Relaxed structures from a DFT study of these cases:
- an O vacancy with added F near the interface of amorphous HfO2 on amorphous InGaZnO4
- an O vacancy near the interface of amorphous HfO2 on amorphous InGaZnO4

They can include metastable forms and reference structures, such as a clean host or a free molecule. Learned potentials proposed many of the starting structures, and made any amorphous part.

A periodic cell (FGa20Hf40In20O159Zn20, charge -1), relaxed in r2SCAN:
260
Lattice="11 0 0 0 11 0 0 0 26.3517" pbc="T T T"
O 7.889 1.044 0.031
O 6.076 8.39 0.06
In 1.738 9.324 0.222
O 5.186 0.084 0.445
O 4.372 5.714 0.426
Ga 0.853 4.358 0.712
O 3.454 8.279 0.666
O 10.339 5.583 0.825
In 9.523 2.179 0.914
Zn 5.257 2.024 1.015
O 0.249 7.951 1.099
O 7.607 9.795 1.515
Zn 7 7.526 1.578
O 7.184 5.448 1.701
In 4.851 9.592 1.831
In 9.699 9.607 1.845
O 0.757 10.302 1.816
In 1.877 1.061 1.925
O 1.844 5.402 1.947
O 0.75 2.862 1.967
Zn 7.293 0.609 2.097
O 3.668 2.164 2.177
Ga 9.004 5.527 2.22
In 3.66 6.617 2.218
O 8.82 7.489 2.241
O 6.67 2.438 2.331
Ga 0.685 6.803 2.484
O 9.294 0.814 2.603
O 9.232 3.669 2.634
O 5.388 7.773 2.755
O 3.203 10.468 2.817
Zn 2.963 3.795 2.855
Zn 6.238 4.212 2.958
O 2.014 7.853 3.138
O 4.521 4.909 3.415
O 5.84 10.884 3.39
O 10.467 5.952 3.603
Ga 1.615 9.64 3.575
Zn 4.223 0.957 3.724
In 0.114 3.864 3.795
Zn 8.182 2.488 3.905
O 10.386 9.304 3.897
O 1.224 0.648 4.073
O 2.014 4.038 4.532
O 7.708 6.009 4.501
In 9.154 7.635 4.487
In 10.199 0.381 4.596
In 5.839 7.22 4.728
Ga 6.833 10.415 4.84
O 3.724 6.872 4.931
O 6.755 3.338 5.005
O 7.33 8.695 4.951
O 8.167 0.723 5.189
O 10.156 2.637 5.155
O 3.741 1.756 5.392
O 2.107 9.49 5.424
In 3.693 4.833 5.491
Ga 7.299 4.856 5.898
In 2.026 0.658 6.092
Zn 5.42 2.229 6.083
Ga 3.049 8.068 6.11
O 5.994 0.137 6.328
O 5.686 5.678 6.313
O 9.949 7.572 6.435
O 10.975 10.769 6.497
O 4.783 8.567 6.72
Zn 0.428 8.848 6.753
Ga 10.6 3.066 6.907
Ga 7.743 1.001 7.067
O 0.136 4.787 7.219
O 8.379 4.919 7.392
O 1.857 7.501 7.377
O 3.27 4.53 7.492
Ga 9.83 6.094 7.467
Ga 4.894 10.233 7.504
O 0.961 1.948 7.601
O 6.48 2.273 7.715
Zn 5.615 7.066 7.686
O 3.16 10.818 7.747
O 9.191 2.164 7.756
Zn 1.743 5.666 7.996
O 8.495 10.601 8.012
In 10.41 0.422 8.476
O 7.198 7.34 8.767
O 0.689 9.595 8.852
In 7.825 3.454 8.974
Zn 1.979 2.357 9.121
Ga 4.201 4.571 9.118
O 5.741 10.546 9.088
O 4.549 6.543 9.192
O 10.479 6.61 9.19
In 7.62 9.252 9.253
Ga 2.457 10.087 9.306
Zn 5.49 1.552 9.415
O 3.841 2.727 9.53
O 6.033 4.431 9.73
O 2.49 5.475 9.987
Ga 0.056 8.257 9.963
O 3.755 9.076 10.158
O 2.061 0.542 10.336
O 9.421 3.859 10.285
O 7.223 1.99 10.389
O 10.004 0.86 10.519
In 6.39 6.352 10.454
Ga 3.304 7.231 10.48
O 9.417 8.842 10.545
Ga 9.813 5.602 10.59
O 1.256 2.921 10.922
O 1.528 7.878 11.042
O 6.901 9.598 11.238
Ga 5.067 10.103 11.178
In 8.162 0.377 11.372
O 5.017 0.978 11.396
O 8.277 6.176 11.433
Ga 1.828 4.597 11.498
Zn 0.557 0.318 11.565
In 3.204 1.92 11.588
O 4.709 6.751 11.827
O 0.135 5.289 11.851
Zn 6.337 2.648 12.005
In 10.305 3.096 12.059
O 3.482 3.989 12.117
In 8.771 8.079 12.41
O 0.418 9.828 12.697
Ga 4.554 5.226 12.848
Ga 1.165 8.189 12.942
O 4.533 9.547 12.882
O 7.444 1.412 13.075
O 6.146 4.244 13.098
F 8.664 10.07 13.073
O 10.754 1.439 13.201
O 2.648 0.993 13.375
O 2.129 6.585 13.426
O 10.506 7.366 13.388
Zn 7.817 5.45 13.486
O 1.196 3.782 13.583
O 7.258 7.335 13.569
Zn 5.648 8.232 13.627
O 9.503 4.395 13.832
Hf 0.295 5.582 14.09
Zn 10.337 10.62 14.064
Zn 3.335 10.295 14.152
Hf 1.365 2.033 14.493
O 4.338 5.504 14.68
O 1.956 8.762 14.728
Hf 7.22 0.98 14.961
O 5.496 2.227 15.271
Hf 3.07 7.095 15.294
Hf 5.662 4.209 15.448
O 4.816 8.146 15.432
O 8.835 10.861 15.449
O 7.399 5.046 15.48
O 0.559 0.223 15.576
O 1.698 5.608 15.828
O 10.239 5.94 15.839
O 5.877 10.749 15.836
O 8.334 2.358 15.871
O 2.776 2.515 15.932
O 0.018 2.73 15.963
Hf 9.193 4.238 16.126
O 3.173 10.685 16.068
Hf 9.904 1.112 16.616
Hf 4.374 1.16 16.663
Hf 1.348 9.661 16.688
O 7.535 7.768 16.921
Hf 5.96 9.02 16.994
O 10.788 8.218 17.1
O 2.422 7.803 17.166
O 5.433 4.386 17.385
Hf 0.585 6.367 17.404
Hf 1.698 3.288 17.526
O 10.857 4.311 17.67
O 8.306 4.635 17.904
O 10.238 10.549 17.867
O 5.85 1.515 18.056
O 5.132 7.483 18.083
Hf 9.001 8.681 18.134
Hf 6.769 6.093 18.215
O 3.426 2.259 18.334
O 7.467 10.025 18.3
O 9.257 1.918 18.369
O 2.088 10.244 18.398
O 4.838 10.069 18.492
O 2.089 5.108 18.557
O 0.941 1.904 18.695
Hf 3.497 8.508 19.054
Hf 5.217 3.241 19.193
Hf 9.77 3.728 19.291
O 10.577 6.171 19.3
O 8.114 7.177 19.284
Hf 6.255 0.237 19.693
Hf 9.816 0.4 19.712
Hf 2.545 0.804 19.749
O 1.651 7.765 19.723
O 5.814 5.303 19.767
O 9.971 9.029 19.944
O 6.829 2.541 20.206
O 4.555 1.267 20.403
Hf 1.364 5.762 20.357
O 8.59 4.757 20.496
O 2.981 9.92 20.64
O 8.108 0.05 20.698
O 0.58 0.169 20.694
O 0.365 4.051 20.701
O 4.235 7.611 20.706
O 9.696 2.178 20.821
O 4.136 3.83 20.803
Hf 9.257 6.631 20.942
Hf 0.778 9.099 21.073
O 2.264 2.032 21.389
O 5.979 9.93 21.442
Hf 4.651 5.724 21.609
Hf 7.532 3.577 21.791
O 0.14 7.032 21.759
Hf 0.385 2.296 21.918
O 7.941 7.819 21.874
O 2.517 5.912 21.98
Hf 4.125 2.338 22.336
O 6.494 5.223 22.307
Hf 4.181 9.22 22.285
Hf 7.9 9.777 22.349
O 10.085 9.58 22.533
O 2.081 8.671 22.617
O 4.011 0.227 22.843
O 8.929 5.578 22.835
O 6.155 2.437 22.886
O 5.091 7.394 23.112
O 4.144 4.297 23.217
O 8.708 2.905 23.302
O 0.601 0.843 23.455
O 0.413 3.445 23.539
Hf 1.522 6.946 23.462
Hf 7.237 6.737 23.576
O 8.508 0.132 23.944
O 7.261 8.791 24.075
O 3.262 2.132 24.298
Hf 9.666 4.441 24.403
Hf 10.378 10.436 24.367
O 3.954 9.27 24.515
O 6.112 0.32 24.552
Hf 7.299 2.006 24.602
O 0.073 6.038 24.596
O 2.945 6.331 24.695
Hf 4.115 0.249 24.876
O 5.893 5.835 24.893
O 0.595 8.641 24.872
Hf 1.195 2.056 25.024
Hf 3.987 4.345 25.185
O 8.491 6.36 25.223
Hf 4.575 7.411 25.335
O 5.558 3.062 25.731
O 8.213 3.622 25.651
Hf 7.249 10.033 25.776
O 10.778 0.795 25.907
O 10.729 3.323 25.92
Hf 10.146 7.298 25.876
O 9.284 9.268 25.887
O 2.24 3.701 26.001
O 2.371 0.406 26.097
Zn 6.799 4.818 26.285

A periodic cell (FGa20Hf40In20O159Zn20, charge +1), relaxed in r2SCAN:
260
Lattice="11 0 0 0 11 0 0 0 26.3517" pbc="T T T"
O 7.849 1.049 0.013
O 6.061 8.411 0.094
In 1.731 9.363 0.224
O 5.195 0.099 0.434
O 4.395 5.729 0.433
Ga 0.887 4.407 0.728
O 3.436 8.296 0.677
In 9.441 2.228 0.856
O 10.38 5.648 0.858
Zn 5.266 2.038 0.989
O 0.205 8.022 1.139
O 7.62 9.803 1.53
Zn 6.984 7.542 1.61
O 7.188 5.461 1.713
In 4.867 9.601 1.817
In 1.908 1.111 1.899
In 9.705 9.63 1.865
O 0.773 10.35 1.851
O 1.851 5.474 1.982
Zn 7.288 0.612 2.093
O 0.905 2.974 2.057
O 3.706 2.211 2.194
Ga 9.02 5.551 2.195
In 3.671 6.62 2.218
O 6.708 2.458 2.297
O 8.785 7.485 2.321
Ga 0.677 6.865 2.513
O 9.287 0.883 2.609
O 9.269 3.709 2.621
O 5.365 7.787 2.803
O 3.248 10.54 2.773
Zn 2.904 3.814 2.887
Zn 6.202 4.205 2.89
O 2.018 7.896 3.189
O 5.859 10.916 3.413
O 4.519 4.859 3.454
Ga 1.705 9.712 3.548
O 10.468 5.988 3.643
Zn 4.258 1.022 3.715
In 0.109 3.917 3.823
Zn 8.22 2.482 3.86
O 10.319 9.321 3.934
O 1.266 0.676 4.093
In 9.109 7.63 4.523
In 10.238 0.384 4.588
O 2 4.08 4.639
O 7.612 6.017 4.636
In 5.805 7.203 4.787
Ga 6.852 10.407 4.849
O 6.797 3.255 5.025
O 3.739 6.768 4.959
O 7.288 8.678 4.968
O 10.146 2.609 5.107
O 8.204 0.676 5.221
O 2.314 9.595 5.35
O 3.788 1.865 5.413
In 3.733 4.707 5.561
Ga 7.212 4.783 5.94
Ga 3.056 8.078 5.997
In 2.115 0.632 6.101
Zn 5.522 2.105 6.093
O 5.991 0.078 6.349
O 5.559 5.471 6.455
O 9.852 7.541 6.501
O 0.069 10.74 6.498
O 4.784 8.448 6.732
Zn 0.33 8.817 6.78
Ga 10.601 2.99 6.859
Ga 7.86 0.952 7.097
O 10.977 4.769 7.051
O 1.77 7.466 7.133
O 8.27 4.891 7.444
O 1.057 1.973 7.5
Zn 1.621 5.645 7.466
Ga 9.701 6.069 7.541
Ga 4.954 10.107 7.526
O 6.562 2.197 7.732
O 9.253 2.128 7.779
O 3.087 4.468 7.756
Zn 5.499 6.943 7.793
O 3.235 10.732 7.793
O 8.603 10.509 7.947
In 10.524 0.373 8.473
Zn 2.246 2.79 8.733
O 7.149 7.337 8.691
O 0.737 9.401 8.785
In 7.752 3.503 8.99
O 5.863 10.391 9.09
O 10.477 6.426 9.236
O 4.364 6.497 9.309
In 7.727 9.249 9.282
Ga 2.48 9.947 9.319
Zn 5.642 1.36 9.396
Ga 4.247 4.585 9.427
O 4.077 2.68 9.476
Ga 0.079 8.104 9.935
O 6.086 4.563 10.015
O 3.787 8.976 10.213
O 1.965 0.291 10.383
O 10.061 0.641 10.418
O 7.291 2.02 10.405
O 9.335 3.778 10.35
O 9.45 8.728 10.436
O 1.503 2.925 10.559
In 6.422 6.633 10.564
Ga 9.768 5.481 10.734
Ga 3.335 7.212 10.811
O 3.068 5.26 11.051
O 1.508 7.893 11.117
O 6.736 8.79 11.145
Ga 5.181 9.905 11.189
O 5.022 0.773 11.277
In 3.127 1.708 11.376
O 8.307 6.282 11.504
Zn 0.505 0.165 11.618
In 9.159 2.038 11.61
Ga 1.545 4.348 11.641
O 0.138 5.47 11.902
In 6.066 2.709 11.961
O 4.824 6.819 12.079
O 4.119 3.259 12.436
In 8.775 8.42 12.371
Ga 4.364 5.091 12.725
O 10.89 9.651 12.667
O 4.682 9.563 12.937
Ga 0.995 8.181 13.028
O 10.634 1.445 13.086
O 7.621 1.936 13.097
O 2.412 0.821 13.213
O 6.225 4.522 13.174
F 8.023 10.326 13.203
Zn 7.918 5.451 13.302
O 1.379 3.825 13.454
O 2.047 6.628 13.454
O 10.354 7.344 13.591
Zn 5.689 8.099 13.625
O 7.519 7.479 13.763
Zn 10.149 10.721 14.049
O 9.464 4.506 14.054
Hf 0.231 5.545 14.098
Zn 3.378 10.307 14.067
Hf 1.275 2.023 14.335
O 4.179 5.387 14.609
O 1.958 8.821 14.625
Hf 7.293 0.931 14.785
O 5.57 2.264 15.163
Hf 3.05 7.048 15.224
Hf 5.688 4.268 15.339
Zn 8.592 7.153 15.323
O 4.83 8.054 15.402
O 8.852 10.848 15.502
O 0.511 0.228 15.563
O 7.379 5.248 15.634
O 2.708 2.464 15.803
O 1.577 5.618 15.813
O 5.901 10.788 15.76
O 8.319 2.317 15.862
O 10.995 2.759 15.856
O 10.099 6.09 15.957
O 3.23 10.69 15.992
Hf 9.175 4.189 16.161
Hf 4.393 1.232 16.54
Hf 9.909 1.146 16.65
Hf 1.431 9.684 16.572
O 7.635 7.933 16.783
Hf 5.925 9.096 16.957
O 2.424 7.804 17.089
O 10.785 8.329 17.117
O 5.383 4.353 17.314
Hf 1.682 3.312 17.41
Hf 0.595 6.449 17.451
O 10.849 4.349 17.581
O 8.294 4.643 17.946
O 5.796 1.506 18.006
O 5.176 7.495 18.034
O 10.047 10.633 18.003
O 3.393 2.292 18.238
Hf 6.718 6.041 18.188
Hf 8.995 8.774 18.208
O 7.348 9.996 18.319
O 2.055 10.263 18.326
O 9.288 2.091 18.359
O 2.075 5.125 18.517
O 4.782 10.061 18.452
O 0.917 1.909 18.579
Hf 3.49 8.498 19.017
Hf 5.16 3.226 19.131
O 8.07 7.175 19.194
Hf 9.802 3.905 19.301
O 10.569 6.089 19.301
O 1.616 7.751 19.631
Hf 6.205 0.246 19.666
Hf 9.76 0.627 19.742
Hf 2.495 0.818 19.67
O 5.815 5.255 19.731
O 9.957 8.774 20.01
O 6.778 2.493 20.156
O 4.484 1.273 20.339
Hf 1.404 5.766 20.357
O 0.513 0.186 20.645
O 8.59 4.845 20.55
O 2.928 9.912 20.588
O 8.106 0.05 20.659
O 0.435 4.056 20.702
O 4.218 7.603 20.664
O 4.108 3.841 20.775
O 9.63 2.336 20.875
Hf 9.252 6.76 20.916
Hf 0.768 9.102 21.041
O 2.228 2.018 21.356
O 5.948 9.972 21.424
Hf 4.661 5.718 21.607
Hf 7.509 3.551 21.712
O 0.179 7.024 21.743
O 7.854 7.865 21.835
Hf 0.381 2.352 21.935
O 2.539 5.93 21.989
Hf 4.093 2.341 22.297
O 6.511 5.221 22.293
Hf 4.151 9.229 22.255
Hf 7.86 9.81 22.346
O 10.06 9.589 22.528
O 2.064 8.691 22.595
O 3.98 0.23 22.819
O 6.131 2.421 22.84
O 8.974 5.734 22.882
O 5.074 7.415 23.09
O 4.149 4.3 23.2
O 8.644 3.005 23.307
O 0.581 0.883 23.458
Hf 1.522 6.963 23.453
O 0.392 3.486 23.559
Hf 7.245 6.756 23.556
O 8.497 0.176 23.922
O 7.262 8.805 24.083
O 3.238 2.145 24.272
Hf 9.654 4.495 24.401
Hf 10.36 10.469 24.351
O 6.098 0.324 24.525
O 3.936 9.285 24.509
Hf 7.253 2.039 24.58
O 0.087 6.071 24.621
O 2.952 6.343 24.698
Hf 4.105 0.268 24.848
O 5.891 5.86 24.876
O 0.597 8.678 24.883
Hf 1.185 2.09 25.035
Hf 3.997 4.368 25.169
O 8.482 6.364 25.281
Hf 4.569 7.436 25.323
O 5.564 3.066 25.696
O 8.235 3.618 25.695
Hf 7.238 10.051 25.775
O 10.759 0.838 25.915
Hf 10.148 7.336 25.877
O 9.276 9.302 25.885
O 10.748 3.374 25.966
O 2.26 3.723 26.012
O 2.368 0.443 26.105
Zn 6.846 4.889 26.259

A periodic cell (FGa20Hf40In20O159Zn20, charge +1), relaxed in HSE06:
260
Lattice="11 0 0 0 11 0 0 0 26.3517" pbc="T T T"
O 7.845 1.064 0.014
O 6.056 8.429 0.097
In 1.718 9.374 0.231
O 5.192 0.103 0.441
O 4.377 5.753 0.426
Ga 0.888 4.404 0.733
O 3.424 8.317 0.665
In 9.438 2.223 0.851
O 10.395 5.664 0.858
Zn 5.266 2.041 0.997
O 0.18 8.042 1.141
O 7.654 9.806 1.509
Zn 6.98 7.537 1.607
O 7.194 5.456 1.706
In 4.86 9.601 1.805
In 1.91 1.107 1.913
In 9.71 9.627 1.876
O 0.774 10.354 1.855
O 1.851 5.482 1.974
Zn 7.293 0.608 2.094
O 0.929 2.978 2.067
O 3.7 2.199 2.201
Ga 9.025 5.547 2.184
In 3.658 6.633 2.203
O 6.693 2.453 2.323
O 8.777 7.472 2.331
Ga 0.663 6.861 2.494
O 9.287 0.897 2.609
O 9.281 3.711 2.607
O 5.351 7.79 2.787
O 3.251 10.531 2.767
Zn 2.909 3.812 2.885
Zn 6.203 4.214 2.896
O 2.007 7.895 3.16
O 4.512 4.877 3.446
O 5.873 10.894 3.409
Ga 1.719 9.706 3.541
O 10.471 5.979 3.633
Zn 4.27 1.004 3.711
In 0.118 3.92 3.817
Zn 8.23 2.487 3.858
O 10.28 9.323 3.931
O 1.265 0.654 4.094
In 9.094 7.623 4.517
In 10.242 0.376 4.585
O 2.009 4.086 4.638
O 7.593 6.02 4.636
In 5.803 7.209 4.765
Ga 6.862 10.402 4.852
O 6.809 3.254 5.044
O 3.747 6.801 4.953
O 7.279 8.669 4.958
O 10.169 2.606 5.093
O 8.219 0.661 5.226
O 2.296 9.581 5.344
O 3.803 1.798 5.423
In 3.722 4.758 5.54
Ga 7.2 4.792 5.944
Ga 3.063 8.091 6.014
In 2.118 0.612 6.097
Zn 5.534 2.095 6.102
O 6.018 0.07 6.358
O 5.545 5.482 6.435
O 9.857 7.513 6.478
O 0.065 10.73 6.496
O 4.782 8.459 6.735
Ga 10.613 2.969 6.85
Zn 0.328 8.801 6.77
Ga 7.87 0.941 7.099
O 10.982 4.746 7.056
O 1.771 7.451 7.118
O 8.269 4.888 7.439
O 1.067 1.953 7.488
Zn 1.621 5.633 7.474
Ga 9.711 6.047 7.522
Ga 4.968 10.111 7.531
O 3.092 4.452 7.73
O 9.265 2.113 7.767
O 6.582 2.18 7.751
Zn 5.474 6.943 7.795
O 3.238 10.703 7.78
O 8.601 10.507 7.97
In 10.521 0.36 8.46
Zn 2.251 2.773 8.729
O 7.118 7.372 8.682
O 0.746 9.39 8.788
In 7.739 3.508 8.996
O 5.865 10.398 9.097
O 10.475 6.409 9.222
O 4.292 6.489 9.275
In 7.728 9.251 9.297
Ga 2.488 9.938 9.313
Zn 5.652 1.366 9.419
Ga 4.257 4.579 9.388
O 4.085 2.681 9.478
O 6.096 4.629 9.879
Ga 0.09 8.084 9.924
O 3.781 8.969 10.225
O 9.334 3.747 10.34
O 1.991 0.3 10.358
O 10.073 0.646 10.398
O 9.46 8.698 10.431
O 7.262 2.075 10.465
In 6.434 6.634 10.533
O 1.525 2.93 10.562
Ga 9.787 5.444 10.711
Ga 3.342 7.186 10.795
O 3.095 5.237 11.084
O 1.521 7.842 11.089
O 6.731 8.773 11.132
Ga 5.175 9.878 11.193
O 5.015 0.747 11.293
In 3.132 1.709 11.364
O 8.31 6.235 11.468
Zn 0.525 0.175 11.591
In 9.151 2.009 11.597
Ga 1.565 4.338 11.657
O 0.14 5.438 11.894
O 4.861 6.785 12.045
In 6.05 2.582 12.078
In 8.797 8.319 12.343
O 4.133 3.229 12.441
Ga 4.394 5.063 12.703
O 0.015 9.674 12.664
O 4.685 9.539 12.941
Ga 1.026 8.179 13.007
O 10.632 1.464 13.069
O 7.629 1.792 13.131
F 8.241 10.195 13.123
O 2.426 0.845 13.21
O 6.241 4.452 13.19
Zn 7.916 5.415 13.274
O 1.378 3.827 13.467
O 2.047 6.633 13.457
O 10.373 7.348 13.541
Zn 5.693 8.071 13.618
O 7.517 7.417 13.739
Zn 10.115 10.719 13.993
O 9.466 4.518 14.068
Hf 0.234 5.557 14.086
Zn 3.375 10.31 14.052
Hf 1.26 2.015 14.33
O 4.196 5.404 14.581
O 1.978 8.81 14.641
Hf 7.269 1 14.905
O 5.552 2.298 15.208
Hf 3.052 7.054 15.226
Zn 8.538 7.126 15.335
Hf 5.682 4.302 15.363
O 4.842 8.044 15.41
O 8.838 10.9 15.5
O 0.495 0.227 15.562
O 7.376 5.263 15.652
O 2.691 2.465 15.812
O 1.576 5.636 15.811
O 5.879 10.805 15.787
O 8.318 2.365 15.921
O 10.997 2.767 15.864
O 10.106 6.117 15.943
O 3.219 10.703 15.982
Hf 9.187 4.225 16.173
Hf 4.358 1.243 16.562
Hf 1.441 9.688 16.56
Hf 9.922 1.157 16.66
O 7.636 7.956 16.792
Hf 5.918 9.1 16.971
O 2.425 7.809 17.094
O 10.788 8.344 17.135
O 5.38 4.381 17.335
Hf 1.67 3.318 17.409
Hf 0.596 6.463 17.45
O 10.844 4.366 17.581
O 5.78 1.514 18.015
O 8.3 4.669 17.957
O 10.017 10.647 18.014
O 5.18 7.504 18.051
O 3.384 2.305 18.241
Hf 6.71 6.048 18.223
Hf 8.992 8.785 18.218
O 7.333 9.998 18.328
O 2.061 10.268 18.32
O 9.301 2.105 18.373
O 2.059 5.138 18.516
O 4.773 10.064 18.459
O 0.919 1.908 18.569
Hf 3.479 8.508 19.027
Hf 5.151 3.228 19.145
O 8.068 7.191 19.206
Hf 9.8 3.92 19.308
O 10.566 6.095 19.308
O 1.609 7.757 19.634
Hf 6.191 0.246 19.671
Hf 2.481 0.821 19.674
Hf 9.749 0.643 19.752
O 5.81 5.254 19.754
O 9.953 8.778 20.019
O 6.765 2.5 20.168
O 4.471 1.28 20.338
Hf 1.392 5.777 20.356
O 0.508 0.193 20.641
O 8.587 4.852 20.558
O 2.914 9.917 20.591
O 8.095 0.056 20.66
O 0.432 4.063 20.701
O 4.202 7.609 20.674
O 4.109 3.844 20.789
O 9.636 2.345 20.882
Hf 9.248 6.77 20.92
Hf 0.76 9.107 21.044
O 2.223 2.023 21.36
O 5.943 9.977 21.425
Hf 4.647 5.724 21.627
Hf 7.49 3.571 21.718
O 0.178 7.035 21.742
O 7.858 7.874 21.847
Hf 0.38 2.363 21.941
O 2.527 5.931 21.99
Hf 4.087 2.343 22.303
O 6.501 5.237 22.306
Hf 4.145 9.234 22.257
Hf 7.854 9.817 22.349
O 10.053 9.602 22.532
O 2.058 8.696 22.595
O 3.981 0.236 22.824
O 6.123 2.436 22.849
O 8.965 5.742 22.884
O 5.068 7.421 23.09
O 4.139 4.304 23.207
O 8.625 3.023 23.306
O 0.57 0.897 23.461
Hf 1.522 6.97 23.451
O 0.379 3.489 23.567
Hf 7.242 6.767 23.559
O 8.486 0.18 23.926
O 7.248 8.817 24.081
O 3.229 2.141 24.275
Hf 9.65 4.504 24.4
Hf 10.352 10.477 24.353
O 6.091 0.344 24.538
O 3.94 9.293 24.498
Hf 7.244 2.053 24.583
O 0.084 6.083 24.614
O 2.954 6.356 24.692
Hf 4.1 0.27 24.851
O 5.889 5.881 24.884
O 0.6 8.691 24.893
Hf 1.18 2.095 25.038
Hf 3.987 4.389 25.173
O 8.489 6.37 25.277
Hf 4.566 7.453 25.324
O 5.555 3.092 25.711
O 8.237 3.62 25.689
Hf 7.243 10.063 25.771
O 10.754 0.843 25.912
Hf 10.149 7.348 25.869
O 9.274 9.301 25.858
O 10.743 3.376 25.98
O 2.253 3.732 26.004
O 2.36 0.442 26.11
Zn 6.843 4.883 26.252
